Relaxed structures: P63/mmc Zr(0001) on P63/mmc MnSb(10-10)

8 cells of Zr(0001) on 3 of MnSb(10-10), with [1-100] along [0001]; the film is strained by +2.8% and −4.4% in the plane and +0.2% along its normal. The learned potential PET-MAD placed the film on the substrate, for up to three pairs of terminations. DFT then relaxed up to 6 Å on each side of the interface, with the rest of the substrate held and the rest of the film rigid, and the same atoms of each slab alone.

The strained slab of P63/mmc Zr(0001) alone (Zr40), relaxed in r2SCAN+rVV10:
40
Lattice="0 5.7632 0 -12.374 0 0 0 0 24" pbc="T T F"
Zr -11.604 0.387 6.94
Zr -8.51 0.387 6.94
Zr -5.417 0.387 6.94
Zr -2.323 0.387 6.94
Zr -10.057 3.269 6.94
Zr -6.963 3.269 6.94
Zr -3.87 3.269 6.94
Zr -0.776 3.269 6.94
Zr -10.056 1.475 9.366
Zr -6.962 1.475 9.366
Zr -3.869 1.475 9.366
Zr -0.775 1.475 9.366
Zr -11.603 4.357 9.366
Zr -8.509 4.357 9.366
Zr -5.416 4.357 9.366
Zr -2.322 4.357 9.366
Zr -11.604 0.304 11.996
Zr -8.51 0.304 11.996
Zr -5.417 0.304 11.996
Zr -2.323 0.304 11.996
Zr -10.057 3.186 11.996
Zr -6.964 3.186 11.996
Zr -3.87 3.186 11.996
Zr -0.777 3.186 11.996
Zr -10.053 1.405 14.612
Zr -6.96 1.405 14.612
Zr -3.866 1.405 14.612
Zr -0.773 1.405 14.612
Zr -11.6 4.287 14.612
Zr -8.507 4.287 14.612
Zr -5.413 4.287 14.612
Zr -2.32 4.287 14.612
Zr -11.611 0.319 17.043
Zr -8.518 0.319 17.043
Zr -5.424 0.319 17.043
Zr -2.331 0.319 17.043
Zr -10.064 3.201 17.043
Zr -6.971 3.201 17.043
Zr -3.877 3.201 17.043
Zr -0.784 3.201 17.043
